Relaxed surfaces of HfAlPd4Mg4 (Cmmm)

Miller indices refer to the conventional cell with roughly a = 4.6 Å, b = 15.8 Å, c = 4.6 Å. A slab's termination, or an adsorbate's site, needn't be the most stable one. Unless it was free, the lattice is the bulk crystal's, which may come from another functional.

A (010) slab (1 Al, 1 Hf, 4 Mg and 4 Pd atoms), relaxed in RPBE:
10
Lattice="4.6366 0 0 0 4.6532 0 0 0 21.3341" pbc="T T F"
Mg 0 0 7.513
Mg 2.318 2.327 7.633
Pd 2.318 0 9.113
Pd 0 2.327 9.118
Hf 0 0 10.667
Al 2.318 2.327 10.667
Pd 2.318 0 12.221
Pd 0 2.327 12.216
Mg 2.318 2.327 13.701
Mg 0 0 13.821

A (010) slab with H added as an adsorbate (2 Al, 1 H, 2 Hf, 8 Mg and 8 Pd atoms), relaxed in RPBE with the first 12 atoms held:
21
Lattice="4.6366 4.6532 0 -4.6366 4.6532 0 0 0 21.3341" pbc="T T F"
Mg 0 0 6.263
Mg 0 4.653 6.263
Mg -2.318 2.327 6.383
Mg 2.318 2.327 6.383
Pd 0 2.327 7.868
Pd -2.318 4.653 7.863
Pd 2.318 4.653 7.863
Pd 0 6.98 7.868
Hf 0 0 9.417
Al -2.318 2.327 9.417
Al 2.318 2.327 9.417
Hf 0 4.653 9.417
Pd 2.3 4.693 10.88
Pd 0.037 6.96 10.877
Pd 0.083 2.302 11.024
Pd -2.344 4.737 11.03
Mg -2.289 2.358 12.387
Mg 0 4.652 12.526
Mg 2.429 2.439 12.598
Mg 4.529 4.548 12.692
H 3.44 3.456 13.932

A (010) slab with H added as an adsorbate (2 Al, 1 H, 2 Hf, 8 Mg and 8 Pd atoms), relaxed in RPBE with the first 12 atoms held:
21
Lattice="4.6366 4.6532 0 -4.6366 4.6532 0 0 0 21.3341" pbc="T T F"
Mg 0 0 6.263
Mg 0 4.653 6.263
Mg -2.318 2.327 6.383
Mg 2.318 2.327 6.383
Pd 0 2.327 7.868
Pd -2.318 4.653 7.863
Pd 2.318 4.653 7.863
Pd 0 6.98 7.868
Hf 0 0 9.417
Al -2.318 2.327 9.417
Al 2.318 2.327 9.417
Hf 0 4.653 9.417
Pd -2.319 4.65 10.964
Pd 2.318 4.656 10.964
Pd -0.004 6.98 10.96
Pd -0.001 2.327 11.14
Mg -2.275 6.98 12.479
Mg 2.271 6.98 12.479
Mg -0.001 4.698 12.588
Mg -0.001 9.262 12.588
H 0.027 2.327 12.908

A (010) slab with CO added as an adsorbate (2 Al, 1 C, 2 Hf, 8 Mg, 1 O and 8 Pd atoms), relaxed in RPBE with the first 12 atoms held:
22
Lattice="4.6366 4.6532 0 -4.6366 4.6532 0 0 0 21.3341" pbc="T T F"
Mg 0 0 6.263
Mg 0 4.653 6.263
Mg -2.318 2.327 6.383
Mg 2.318 2.327 6.383
Pd 0 2.327 7.868
Pd -2.318 4.653 7.863
Pd 2.318 4.653 7.863
Pd 0 6.98 7.868
Hf 0 0 9.417
Al -2.318 2.327 9.417
Al 2.318 2.327 9.417
Hf 0 4.653 9.417
Pd 0 2.319 10.963
Pd -2.326 4.653 10.967
Pd 2.326 4.653 10.967
Pd 0 6.988 10.963
Mg -2.318 2.327 12.468
Mg 2.318 2.327 12.468
Mg 0 0 12.633
Mg 0 4.653 12.571
C 0 9.299 14.859
O 0 9.295 16.015

A (010) slab with CO added as an adsorbate (2 Al, 1 C, 2 Hf, 8 Mg, 1 O and 8 Pd atoms), relaxed in RPBE with the first 12 atoms held:
22
Lattice="4.6366 4.6532 0 -4.6366 4.6532 0 0 0 21.3341" pbc="T T F"
Mg 0 0 6.263
Mg 0 4.653 6.263
Mg -2.318 2.327 6.383
Mg 2.318 2.327 6.383
Pd 0 2.327 7.868
Pd -2.318 4.653 7.863
Pd 2.318 4.653 7.863
Pd 0 6.98 7.868
Hf 0 0 9.417
Al -2.318 2.327 9.417
Al 2.318 2.327 9.417
Hf 0 4.653 9.417
Pd -0.001 2.327 10.87
Pd -2.342 4.68 10.891
Pd 2.324 4.638 11.044
Pd -0.009 6.983 10.959
Mg -2.311 2.344 12.507
Mg 2.281 2.309 12.525
Mg -0.019 4.595 12.608
Mg 0.005 0.034 12.652
C -2.263 4.511 13.067
O -2.979 5.394 13.793
